Relaxed structures: Y4Al3GaO12

In Y4Al3GaO12, every Y atom was replaced by Sc, In, La or Bi. Each began in the structure of Y4Al3GaO12, and the atoms and the lattice relaxed within its symmetry.

Y4Al3GaO12 (P-1), relaxed in LDA (VASP):
{"group": "P-1", "cell": {"a": 5.14, "b": 5.342, "c": 7.346, "alpha": 89.95, "beta": 89.98, "gamma": 89.98}, "sites": [["Al", "1a", 0, 0, 0], ["Al", "1e", 0.5, 0.5, 0], ["Al", "1h", 0.5, 0.5, 0.5], ["Ga", "1b", 0, 0, 0.5], ["O", "2i", 0.0933, 0.974, 0.7558], ["O", "2i", 0.204, 0.7043, 0.0476], ["O", "2i", 0.2041, 0.6956, 0.4514], ["O", "2i", 0.2962, 0.2049, 0.0469], ["O", "2i", 0.3065, 0.2057, 0.4507], ["O", "2i", 0.4095, 0.4747, 0.7509], ["Y", "2i", 0.014, 0.4406, 0.2484], ["Y", "2i", 0.4845, 0.9394, 0.2483]]}

Y4Al3GaO12 (P-1), relaxed in r2SCAN+rVV10 (our DFT code):
{"group": "P-1", "cell": {"a": 5.189, "b": 5.367, "c": 7.406, "alpha": 89.97, "beta": 89.99, "gamma": 89.98}, "sites": [["Al", "1a", 0, 0, 0], ["Al", "1e", 0.5, 0.5, 0], ["Al", "1h", 0.5, 0.5, 0.5], ["Ga", "1b", 0, 0, 0.5], ["O", "2i", 0.0903, 0.9753, 0.7558], ["O", "2i", 0.2056, 0.7055, 0.0464], ["O", "2i", 0.2056, 0.6967, 0.4528], ["O", "2i", 0.2948, 0.2061, 0.0458], ["O", "2i", 0.305, 0.2066, 0.4522], ["O", "2i", 0.4118, 0.4758, 0.751], ["Y", "2i", 0.0128, 0.4437, 0.2484], ["Y", "2i", 0.486, 0.9425, 0.2483]]}

Y4Al3GaO12 (P-1), relaxed in OFR2 (VASP):
{"group": "P-1", "cell": {"a": 5.183, "b": 5.385, "c": 7.408, "alpha": 89.97, "beta": 89.99, "gamma": 89.99}, "sites": [["Al", "1a", 0, 0, 0], ["Al", "1e", 0.5, 0.5, 0], ["Al", "1h", 0.5, 0.5, 0.5], ["Ga", "1b", 0, 0, 0.5], ["O", "2i", 0.094, 0.9733, 0.7559], ["O", "2i", 0.2038, 0.704, 0.048], ["O", "2i", 0.2041, 0.6951, 0.4511], ["O", "2i", 0.2964, 0.2046, 0.0473], ["O", "2i", 0.3068, 0.2054, 0.4504], ["O", "2i", 0.4085, 0.474, 0.751], ["Y", "2i", 0.0138, 0.4408, 0.2484], ["Y", "2i", 0.4847, 0.9396, 0.2483]]}

Y4Al3GaO12 (P-1), relaxed in B3LYP (our DFT code):
{"group": "P-1", "cell": {"a": 5.229, "b": 5.434, "c": 7.466, "alpha": 90.04, "beta": 90.01, "gamma": 90.01}, "sites": [["Al", "1a", 0, 0, 0], ["Al", "1e", 0.5, 0.5, 0], ["Al", "1h", 0.5, 0.5, 0.5], ["Ga", "1b", 0, 0, 0.5], ["O", "2i", 0.0937, 0.0283, 0.2435], ["O", "2i", 0.2047, 0.2962, 0.9517], ["O", "2i", 0.2053, 0.3049, 0.5488], ["O", "2i", 0.2959, 0.7955, 0.9525], ["O", "2i", 0.3062, 0.7943, 0.5496], ["O", "2i", 0.408, 0.5277, 0.2486], ["Y", "2i", 0.0137, 0.5588, 0.7518], ["Y", "2i", 0.4855, 0.0603, 0.752]]}

Sc4Al3GaO12 (P-1), relaxed in PBEsol (our DFT code):
{"group": "P-1", "cell": {"a": 4.939, "b": 5.25, "c": 7.279, "alpha": 89.85, "beta": 89.96, "gamma": 89.96}, "sites": [["Al", "1a", 0, 0, 0], ["Al", "1e", 0.5, 0.5, 0], ["Al", "1h", 0.5, 0.5, 0.5], ["Ga", "1b", 0, 0, 0.5], ["O", "2i", 0.1291, 0.0505, 0.7564], ["O", "2i", 0.1919, 0.3054, 0.0641], ["O", "2i", 0.1933, 0.3133, 0.4337], ["O", "2i", 0.3087, 0.805, 0.0625], ["O", "2i", 0.3186, 0.8033, 0.4318], ["O", "2i", 0.373, 0.549, 0.7508], ["Sc", "2i", 0.0234, 0.5701, 0.2477], ["Sc", "2i", 0.4761, 0.0715, 0.2467]]}

Sc4Al3GaO12 (P-1), relaxed in r2SCAN+rVV10 (our DFT code):
{"group": "P-1", "cell": {"a": 4.939, "b": 5.248, "c": 7.254, "alpha": 89.86, "beta": 89.97, "gamma": 89.97}, "sites": [["Al", "1a", 0, 0, 0], ["Al", "1e", 0.5, 0.5, 0], ["Al", "1h", 0.5, 0.5, 0.5], ["Ga", "1b", 0, 0, 0.5], ["O", "2i", 0.1264, 0.0485, 0.7563], ["O", "2i", 0.192, 0.3052, 0.0628], ["O", "2i", 0.1931, 0.3132, 0.4354], ["O", "2i", 0.3086, 0.8048, 0.0615], ["O", "2i", 0.3186, 0.8033, 0.4338], ["O", "2i", 0.3756, 0.5472, 0.7508], ["Sc", "2i", 0.0224, 0.5699, 0.2478], ["Sc", "2i", 0.4772, 0.0713, 0.2471]]}

Sc4Al3GaO12 (P-1), relaxed in B3LYP (our DFT code):
{"group": "P-1", "cell": {"a": 4.979, "b": 5.266, "c": 7.369, "alpha": 89.76, "beta": 89.99, "gamma": 89.95}, "sites": [["Al", "1a", 0, 0, 0], ["Al", "1e", 0.5, 0.5, 0], ["Al", "1h", 0.5, 0.5, 0.5], ["Ga", "1b", 0, 0, 0.5], ["O", "2i", 0.1282, 0.0512, 0.7572], ["O", "2i", 0.1949, 0.3039, 0.0645], ["O", "2i", 0.1964, 0.312, 0.4333], ["O", "2i", 0.3062, 0.8033, 0.0628], ["O", "2i", 0.3163, 0.8017, 0.4314], ["O", "2i", 0.3726, 0.5501, 0.751], ["Sc", "2i", 0.0235, 0.567, 0.2472], ["Sc", "2i", 0.4772, 0.0685, 0.2463]]}

In4Al3GaO12 (P-1), relaxed in PBEsol (our DFT code):
{"group": "P-1", "cell": {"a": 5.084, "b": 5.272, "c": 7.47, "alpha": 90.2, "beta": 90.04, "gamma": 90.08}, "sites": [["Al", "1a", 0, 0, 0], ["Al", "1e", 0.5, 0.5, 0], ["Al", "1h", 0.5, 0.5, 0.5], ["Ga", "1b", 0, 0, 0.5], ["In", "2i", 0.0191, 0.444, 0.2475], ["In", "2i", 0.4802, 0.9428, 0.2474], ["O", "2i", 0.1165, 0.9505, 0.7563], ["O", "2i", 0.199, 0.7018, 0.0604], ["O", "2i", 0.1997, 0.6931, 0.4379], ["O", "2i", 0.3018, 0.2023, 0.0592], ["O", "2i", 0.3116, 0.2019, 0.4365], ["O", "2i", 0.3851, 0.4524, 0.7507]]}

In4Al3GaO12 (P-1), relaxed in r2SCAN (our DFT code):
{"group": "P-1", "cell": {"a": 5.076, "b": 5.269, "c": 7.454, "alpha": 90.22, "beta": 90.04, "gamma": 90.06}, "sites": [["Al", "1a", 0, 0, 0], ["Al", "1e", 0.5, 0.5, 0], ["Al", "1h", 0.5, 0.5, 0.5], ["Ga", "1b", 0, 0, 0.5], ["In", "2i", 0.0191, 0.4433, 0.2475], ["In", "2i", 0.4804, 0.9421, 0.2475], ["O", "2i", 0.1159, 0.9513, 0.7563], ["O", "2i", 0.199, 0.7018, 0.0602], ["O", "2i", 0.1997, 0.693, 0.4384], ["O", "2i", 0.3018, 0.2023, 0.0592], ["O", "2i", 0.3117, 0.2019, 0.437], ["O", "2i", 0.3853, 0.453, 0.7508]]}

In4Al3GaO12 (P-1), relaxed in r2SCAN+rVV10 (our DFT code):
{"group": "P-1", "cell": {"a": 5.066, "b": 5.26, "c": 7.426, "alpha": 90.21, "beta": 90.04, "gamma": 90.06}, "sites": [["Al", "1a", 0, 0, 0], ["Al", "1e", 0.5, 0.5, 0], ["Al", "1h", 0.5, 0.5, 0.5], ["Ga", "1b", 0, 0, 0.5], ["In", "2i", 0.0187, 0.443, 0.2476], ["In", "2i", 0.4807, 0.9419, 0.2476], ["O", "2i", 0.1155, 0.9518, 0.7562], ["O", "2i", 0.1985, 0.7015, 0.0599], ["O", "2i", 0.1991, 0.6927, 0.4388], ["O", "2i", 0.3023, 0.202, 0.0589], ["O", "2i", 0.3122, 0.2016, 0.4375], ["O", "2i", 0.3859, 0.4535, 0.7508]]}

In4Al3GaO12 (P-1), relaxed in B3LYP (our DFT code):
{"group": "P-1", "cell": {"a": 5.106, "b": 5.29, "c": 7.559, "alpha": 90.34, "beta": 90.05, "gamma": 90.07}, "sites": [["Al", "1a", 0, 0, 0], ["Al", "1e", 0.5, 0.5, 0], ["Al", "1h", 0.5, 0.5, 0.5], ["Ga", "1b", 0, 0, 0.5], ["In", "2i", 0.02, 0.446, 0.2472], ["In", "2i", 0.4803, 0.9448, 0.2469], ["O", "2i", 0.1176, 0.9488, 0.7572], ["O", "2i", 0.2012, 0.7036, 0.0619], ["O", "2i", 0.2015, 0.6937, 0.4371], ["O", "2i", 0.3001, 0.2043, 0.0604], ["O", "2i", 0.3108, 0.2031, 0.4354], ["O", "2i", 0.3827, 0.4503, 0.751]]}

La4Al3GaO12 (P-1), relaxed in HSE06 (our DFT code):
{"group": "P-1", "cell": {"a": 5.372, "b": 5.394, "c": 7.633, "alpha": 90.01, "beta": 90.39, "gamma": 90.01}, "sites": [["Al", "1a", 0, 0, 0], ["Al", "1e", 0.5, 0.5, 0], ["Al", "1h", 0.5, 0.5, 0.5], ["Ga", "1b", 0, 0, 0.5], ["La", "2i", 0.003, 0.4996, 0.2475], ["La", "2i", 0.4974, 0.9988, 0.7526], ["O", "2i", 0.0004, 0.0393, 0.2444], ["O", "2i", 0.221, 0.2885, 0.5193], ["O", "2i", 0.2317, 0.7309, 0.0184], ["O", "2i", 0.269, 0.2315, 0.9809], ["O", "2i", 0.2884, 0.7787, 0.4808], ["O", "2i", 0.4984, 0.4616, 0.2488]]}

La4Al3GaO12 (P-1), relaxed in r2SCAN+rVV10 (our DFT code):
{"group": "P-1", "cell": {"a": 5.371, "b": 5.386, "c": 7.631, "alpha": 90.0, "beta": 90.3, "gamma": 90.01}, "sites": [["Al", "1a", 0, 0, 0], ["Al", "1e", 0.5, 0.5, 0], ["Al", "1h", 0.5, 0.5, 0.5], ["Ga", "1b", 0, 0, 0.5], ["La", "2i", 0.0023, 0.4997, 0.2477], ["La", "2i", 0.498, 0.999, 0.7523], ["O", "2i", 0.0006, 0.0328, 0.2445], ["O", "2i", 0.2234, 0.2862, 0.5162], ["O", "2i", 0.2329, 0.7322, 0.0152], ["O", "2i", 0.2678, 0.2327, 0.984], ["O", "2i", 0.286, 0.7764, 0.4841], ["O", "2i", 0.4986, 0.4681, 0.2489]]}

La4Al3GaO12 (P-1), relaxed in B3LYP (our DFT code):
{"group": "P-1", "cell": {"a": 5.427, "b": 5.452, "c": 7.706, "alpha": 90.01, "beta": 90.4, "gamma": 90.01}, "sites": [["Al", "1a", 0, 0, 0], ["Al", "1e", 0.5, 0.5, 0], ["Al", "1h", 0.5, 0.5, 0.5], ["Ga", "1b", 0, 0, 0.5], ["La", "2i", 0.0035, 0.5, 0.2474], ["La", "2i", 0.497, 0.999, 0.7527], ["O", "2i", 0, 0.9566, 0.756], ["O", "2i", 0.2219, 0.2883, 0.5213], ["O", "2i", 0.233, 0.7322, 0.0207], ["O", "2i", 0.2677, 0.2328, 0.9787], ["O", "2i", 0.288, 0.7777, 0.4784], ["O", "2i", 0.4983, 0.4574, 0.2487]]}

Bi4Al3GaO12 (P-1), relaxed in PBEsol (our DFT code):
{"group": "P-1", "cell": {"a": 5.346, "b": 5.426, "c": 7.598, "alpha": 89.94, "beta": 89.99, "gamma": 89.97}, "sites": [["Al", "1a", 0, 0, 0], ["Al", "1e", 0.5, 0.5, 0], ["Al", "1h", 0.5, 0.5, 0.5], ["Bi", "2i", 0.0068, 0.46, 0.2479], ["Bi", "2i", 0.4937, 0.9572, 0.2486], ["Ga", "1b", 0, 0, 0.5], ["O", "2i", 0.0713, 0.9837, 0.7556], ["O", "2i", 0.2143, 0.7057, 0.4634], ["O", "2i", 0.2153, 0.7158, 0.0357], ["O", "2i", 0.2847, 0.2169, 0.035], ["O", "2i", 0.2962, 0.215, 0.464], ["O", "2i", 0.4313, 0.4838, 0.751]]}

Bi4Al3GaO12 (P-1), relaxed in r2SCAN (our DFT code):
{"group": "P-1", "cell": {"a": 5.351, "b": 5.427, "c": 7.603, "alpha": 89.97, "beta": 89.98, "gamma": 89.98}, "sites": [["Al", "1a", 0, 0, 0], ["Al", "1e", 0.5, 0.5, 0], ["Al", "1h", 0.5, 0.5, 0.5], ["Bi", "2i", 0.0069, 0.4603, 0.2477], ["Bi", "2i", 0.4949, 0.9566, 0.2488], ["Ga", "1b", 0, 0, 0.5], ["O", "2i", 0.0701, 0.9831, 0.7557], ["O", "2i", 0.216, 0.707, 0.4637], ["O", "2i", 0.2168, 0.7168, 0.0354], ["O", "2i", 0.2831, 0.2183, 0.0346], ["O", "2i", 0.2947, 0.2162, 0.4649], ["O", "2i", 0.432, 0.4828, 0.7511]]}

Bi4Al3GaO12 (P-1), relaxed in LDA (VASP):
{"group": "P-1", "cell": {"a": 5.307, "b": 5.376, "c": 7.532, "alpha": 89.92, "beta": 89.99, "gamma": 89.98}, "sites": [["Al", "1a", 0, 0, 0], ["Al", "1e", 0.5, 0.5, 0], ["Al", "1h", 0.5, 0.5, 0.5], ["Bi", "2i", 0.0066, 0.4606, 0.248], ["Bi", "2i", 0.4937, 0.9581, 0.2486], ["Ga", "1b", 0, 0, 0.5], ["O", "2i", 0.0683, 0.9848, 0.7555], ["O", "2i", 0.2158, 0.7071, 0.4646], ["O", "2i", 0.2171, 0.7173, 0.0345], ["O", "2i", 0.283, 0.2183, 0.0337], ["O", "2i", 0.2945, 0.2163, 0.4652], ["O", "2i", 0.4342, 0.4851, 0.7509]]}

Bi4Al3GaO12 (P-1), relaxed in r2SCAN+rVV10 (our DFT code):
{"group": "P-1", "cell": {"a": 5.34, "b": 5.405, "c": 7.584, "alpha": 89.95, "beta": 89.98, "gamma": 89.98}, "sites": [["Al", "1a", 0, 0, 0], ["Al", "1e", 0.5, 0.5, 0], ["Al", "1h", 0.5, 0.5, 0.5], ["Bi", "2i", 0.0065, 0.4623, 0.2478], ["Bi", "2i", 0.4949, 0.959, 0.2488], ["Ga", "1b", 0, 0, 0.5], ["O", "2i", 0.0692, 0.9844, 0.7556], ["O", "2i", 0.216, 0.7073, 0.4642], ["O", "2i", 0.2172, 0.7174, 0.035], ["O", "2i", 0.2826, 0.2188, 0.0343], ["O", "2i", 0.2945, 0.2163, 0.4652], ["O", "2i", 0.4329, 0.484, 0.7511]]}

Bi4Al3GaO12 (P-1), relaxed in OFR2 (VASP):
{"group": "P-1", "cell": {"a": 5.346, "b": 5.429, "c": 7.599, "alpha": 89.95, "beta": 89.98, "gamma": 89.97}, "sites": [["Al", "1a", 0, 0, 0], ["Al", "1e", 0.5, 0.5, 0], ["Al", "1h", 0.5, 0.5, 0.5], ["Bi", "2i", 0.0069, 0.4596, 0.2479], ["Bi", "2i", 0.494, 0.9567, 0.2487], ["Ga", "1b", 0, 0, 0.5], ["O", "2i", 0.0718, 0.9833, 0.7556], ["O", "2i", 0.2143, 0.7057, 0.4631], ["O", "2i", 0.2151, 0.7157, 0.036], ["O", "2i", 0.2848, 0.2169, 0.0353], ["O", "2i", 0.2963, 0.2151, 0.4639], ["O", "2i", 0.4307, 0.4833, 0.751]]}

Bi4Al3GaO12 (P-1), relaxed in B3LYP (our DFT code):
{"group": "P-1", "cell": {"a": 5.383, "b": 5.493, "c": 7.659, "alpha": 90.03, "beta": 90.03, "gamma": 90.0}, "sites": [["Al", "1a", 0, 0, 0], ["Al", "1e", 0.5, 0.5, 0], ["Al", "1h", 0.5, 0.5, 0.5], ["Bi", "2i", 0.0073, 0.5444, 0.7524], ["Bi", "2i", 0.4956, 0.0489, 0.7514], ["Ga", "1b", 0, 0, 0.5], ["O", "2i", 0.0735, 0.0197, 0.2435], ["O", "2i", 0.2139, 0.2863, 0.9631], ["O", "2i", 0.2143, 0.2955, 0.5374], ["O", "2i", 0.2862, 0.7846, 0.9643], ["O", "2i", 0.297, 0.7853, 0.5362], ["O", "2i", 0.4284, 0.5202, 0.2484]]}

Bi4Al3GaO12 (P-1), held on the lattice of Y4Al3GaO12, relaxed in HSE06 (our DFT code):
{"group": "P-1", "cell": {"a": 5.187, "b": 5.383, "c": 7.407, "alpha": 90.01, "beta": 90.0, "gamma": 90.01}, "sites": [["Al", "1a", 0, 0, 0], ["Al", "1e", 0.5, 0.5, 0], ["Al", "1h", 0.5, 0.5, 0.5], ["Bi", "2i", 0.0063, 0.5424, 0.7515], ["Bi", "2i", 0.4946, 0.0459, 0.7521], ["Ga", "1b", 0, 0, 0.5], ["O", "2i", 0.0657, 0.0149, 0.2444], ["O", "2i", 0.2135, 0.2947, 0.5326], ["O", "2i", 0.2163, 0.2832, 0.9674], ["O", "2i", 0.2844, 0.7826, 0.9686], ["O", "2i", 0.2956, 0.7837, 0.5328], ["O", "2i", 0.4371, 0.5154, 0.249]]}

Bi4Al3GaO12 (P-1), held on the lattice of Y4Al3GaO12, relaxed in PBEsol (our DFT code):
{"group": "P-1", "cell": {"a": 5.181, "b": 5.386, "c": 7.409, "alpha": 89.97, "beta": 89.99, "gamma": 89.99}, "sites": [["Al", "1a", 0, 0, 0], ["Al", "1e", 0.5, 0.5, 0], ["Al", "1h", 0.5, 0.5, 0.5], ["Bi", "2i", 0.0065, 0.4602, 0.2485], ["Bi", "2i", 0.4931, 0.9578, 0.2481], ["Ga", "1b", 0, 0, 0.5], ["O", "2i", 0.0652, 0.9867, 0.7554], ["O", "2i", 0.2133, 0.7056, 0.4672], ["O", "2i", 0.2162, 0.7173, 0.0324], ["O", "2i", 0.2843, 0.2177, 0.0316], ["O", "2i", 0.2959, 0.2163, 0.4668], ["O", "2i", 0.4379, 0.4865, 0.7508]]}

Bi4Al3GaO12 (P-1), held on the lattice of Y4Al3GaO12, relaxed in r2SCAN (our DFT code):
{"group": "P-1", "cell": {"a": 5.199, "b": 5.383, "c": 7.423, "alpha": 89.98, "beta": 89.99, "gamma": 89.99}, "sites": [["Al", "1a", 0, 0, 0], ["Al", "1e", 0.5, 0.5, 0], ["Al", "1h", 0.5, 0.5, 0.5], ["Bi", "2i", 0.006, 0.4608, 0.2485], ["Bi", "2i", 0.4944, 0.9579, 0.2481], ["Ga", "1b", 0, 0, 0.5], ["O", "2i", 0.0646, 0.9861, 0.7555], ["O", "2i", 0.2148, 0.7066, 0.4675], ["O", "2i", 0.2178, 0.7184, 0.0324], ["O", "2i", 0.2829, 0.2189, 0.0314], ["O", "2i", 0.2944, 0.2173, 0.4673], ["O", "2i", 0.438, 0.4857, 0.7509]]}

Bi4Al3GaO12 (P-1), held on the lattice of Y4Al3GaO12, relaxed in r2SCAN+rVV10 (our DFT code):
{"group": "P-1", "cell": {"a": 5.189, "b": 5.367, "c": 7.406, "alpha": 89.97, "beta": 89.99, "gamma": 89.98}, "sites": [["Al", "1a", 0, 0, 0], ["Al", "1e", 0.5, 0.5, 0], ["Al", "1h", 0.5, 0.5, 0.5], ["Bi", "2i", 0.0058, 0.4623, 0.2484], ["Bi", "2i", 0.4944, 0.9596, 0.2481], ["Ga", "1b", 0, 0, 0.5], ["O", "2i", 0.0638, 0.987, 0.7554], ["O", "2i", 0.215, 0.707, 0.4679], ["O", "2i", 0.2183, 0.719, 0.0319], ["O", "2i", 0.2822, 0.2195, 0.0311], ["O", "2i", 0.2941, 0.2175, 0.4677], ["O", "2i", 0.4389, 0.4865, 0.7508]]}

Bi4Al3GaO12 (P-1), held on the lattice of Y4Al3GaO12, relaxed in B3LYP (our DFT code):
{"group": "P-1", "cell": {"a": 5.229, "b": 5.434, "c": 7.467, "alpha": 90.04, "beta": 90.01, "gamma": 90.01}, "sites": [["Al", "1a", 0, 0, 0], ["Al", "1e", 0.5, 0.5, 0], ["Al", "1h", 0.5, 0.5, 0.5], ["Bi", "2i", 0.0061, 0.5432, 0.7514], ["Bi", "2i", 0.4946, 0.0466, 0.7522], ["Ga", "1b", 0, 0, 0.5], ["O", "2i", 0.0679, 0.0162, 0.2439], ["O", "2i", 0.2131, 0.2957, 0.5336], ["O", "2i", 0.215, 0.2845, 0.9663], ["O", "2i", 0.2859, 0.7839, 0.9675], ["O", "2i", 0.2966, 0.7841, 0.5339], ["O", "2i", 0.4347, 0.5166, 0.2488]]}
